Relaxed structures: Pm-3m Ca3BiN(110) on Fd-3m C(110)

1 cell of Ca3BiN(110) on 4 of C(110), with [001] along [1-10]; the film is strained by +3.2% and +3.2% in the plane and −1.1% along its normal. The learned potential PET-MAD placed the film on the substrate, for up to three pairs of terminations. DFT then relaxed up to 6 Å on each side of the interface, with the rest of the substrate held and the rest of the film rigid, and the same atoms of each slab alone.

The interface (7 Bi, 88 C, 21 Ca, 8 H and 7 N atoms), relaxed in r2SCAN+rVV10:
131
Lattice="5.0329 0 0 0 7.1176 0 0 0 51.84" pbc="T T F"
H 2.515 1.197 6.714
H 5.032 1.197 6.714
H 1.258 3.25 6.714
H 3.774 3.25 6.714
H 2.515 4.755 6.714
H 5.032 4.755 6.714
H 1.258 6.809 6.714
H 3.774 6.809 6.714
C 0 1.797 7.625
C 2.516 1.797 7.625
C 1.258 2.65 7.625
C 3.775 2.65 7.625
C 0 5.356 7.625
C 2.516 5.356 7.625
C 1.258 6.209 7.625
C 3.775 6.209 7.625
C 1.258 0.003 8.853
C 3.774 0.003 8.853
C 0 0.886 8.854
C 2.516 0.886 8.854
C 1.258 3.561 8.853
C 3.774 3.561 8.853
C 0 4.444 8.854
C 2.516 4.444 8.854
C 0 1.778 10.11
C 2.517 1.778 10.11
C 1.258 2.669 10.109
C 3.774 2.669 10.109
C 0 5.337 10.11
C 2.517 5.337 10.11
C 1.258 6.228 10.109
C 3.774 6.228 10.109
C 1.258 0 11.364
C 3.775 0 11.364
C 0 0.89 11.364
C 2.517 0.89 11.364
C 1.258 3.559 11.364
C 3.775 3.559 11.364
C 0 4.449 11.364
C 2.517 4.449 11.364
C 0 1.779 12.622
C 2.517 1.779 12.622
C 1.258 2.669 12.622
C 3.775 2.669 12.622
C 0 5.338 12.622
C 2.517 5.338 12.622
C 1.258 6.228 12.622
C 3.775 6.228 12.622
C 1.258 0 13.88
C 3.775 0 13.88
C 0 0.89 13.88
C 2.517 0.89 13.88
C 1.258 3.559 13.88
C 3.775 3.559 13.88
C 0 4.449 13.88
C 2.517 4.449 13.88
C 0 1.779 15.139
C 2.517 1.779 15.139
C 1.258 2.669 15.139
C 3.775 2.669 15.139
C 0 5.338 15.139
C 2.517 5.338 15.139
C 1.258 6.228 15.139
C 3.775 6.228 15.139
C 1.258 0 16.397
C 3.775 0 16.397
C 0 0.89 16.397
C 2.517 0.89 16.397
C 1.258 3.559 16.397
C 3.775 3.559 16.397
C 0 4.449 16.397
C 2.517 4.449 16.397
C 1.257 2.669 17.648
C 3.776 6.221 17.648
C 2.514 1.785 17.652
C 5.03 1.786 17.652
C 3.771 2.673 17.653
C 0.001 5.338 17.656
C 2.518 5.338 17.656
C 1.26 6.221 17.652
C 1.257 0.011 18.93
C 3.774 0.026 18.938
C 0.004 0.849 18.935
C 2.511 0.848 18.935
C 1.261 3.602 18.945
C 3.778 3.591 18.932
C 0.001 4.431 18.939
C 2.522 4.431 18.939
C -0.001 1.879 19.991
C 2.52 1.878 19.991
C 1.26 2.56 20.006
C 3.776 2.571 20.046
C 1.262 6.142 20.039
C 3.782 6.108 19.982
C 0.007 5.423 20.102
C 2.521 5.427 20.1
Ca 3.776 4.263 22.042
Ca 1.261 6.397 22.996
N 3.773 6.102 23.512
Bi 1.259 2.795 23.601
Ca 3.775 0.933 24.884
Ca 3.774 4.55 25.23
Ca 1.258 2.627 26.848
N 3.774 2.663 26.885
Bi 1.257 6.236 26.853
Ca 3.774 0.867 28.515
Ca 3.774 4.426 28.515
Bi 1.257 2.647 30.22
Ca 1.257 6.206 30.22
N 3.774 6.206 30.22
Ca 3.774 0.867 31.925
Ca 3.774 4.426 31.925
Ca 1.257 2.647 33.63
N 3.774 2.647 33.63
Bi 1.257 6.206 33.63
Ca 3.774 0.867 35.335
Ca 3.774 4.426 35.335
Bi 1.257 2.647 37.04
Ca 1.257 6.206 37.04
N 3.774 6.206 37.04
Ca 3.774 0.867 38.745
Ca 3.774 4.426 38.745
Ca 1.259 2.619 40.435
N 3.772 2.644 40.417
Bi 1.253 6.273 40.407
Ca 3.775 4.52 41.971
Ca 3.777 1.008 42.351
Bi 1.258 2.776 43.847
N 3.769 6.056 43.769
Ca 1.259 6.333 43.768
Ca 3.772 4.335 45.145

The strained slab of Pm-3m Ca3BiN(110) alone (7 Bi, 21 Ca and 7 N atoms), relaxed in r2SCAN+rVV10:
35
Lattice="5.0329 0 0 0 7.1176 0 0 0 38.4" pbc="T T F"
Ca 3.766 4.359 7.689
Bi 1.25 2.836 8.967
N 3.769 6.093 9.053
Ca 1.247 6.365 9.066
Ca 3.766 1.06 10.466
Ca 3.767 4.572 10.852
Ca 1.252 2.668 12.39
N 3.765 2.695 12.383
Bi 1.25 6.314 12.398
Ca 3.767 0.909 14.085
Ca 3.767 4.468 14.085
Bi 1.251 2.688 15.79
Ca 1.251 6.247 15.79
N 3.767 6.247 15.79
Ca 3.767 0.909 17.495
Ca 3.767 4.468 17.495
Ca 1.251 2.688 19.2
N 3.767 2.688 19.2
Bi 1.251 6.247 19.2
Ca 3.767 0.909 20.905
Ca 3.767 4.468 20.905
Bi 1.251 2.688 22.61
Ca 1.251 6.247 22.61
N 3.767 6.247 22.61
Ca 3.767 0.909 24.315
Ca 3.767 4.468 24.315
Ca 1.252 2.661 26.005
N 3.765 2.686 25.987
Bi 1.247 6.314 25.977
Ca 3.769 4.562 27.54
Ca 3.771 1.05 27.921
N 3.762 6.097 29.339
Ca 1.253 6.374 29.338
Bi 1.251 2.818 29.417
Ca 3.765 4.376 30.714
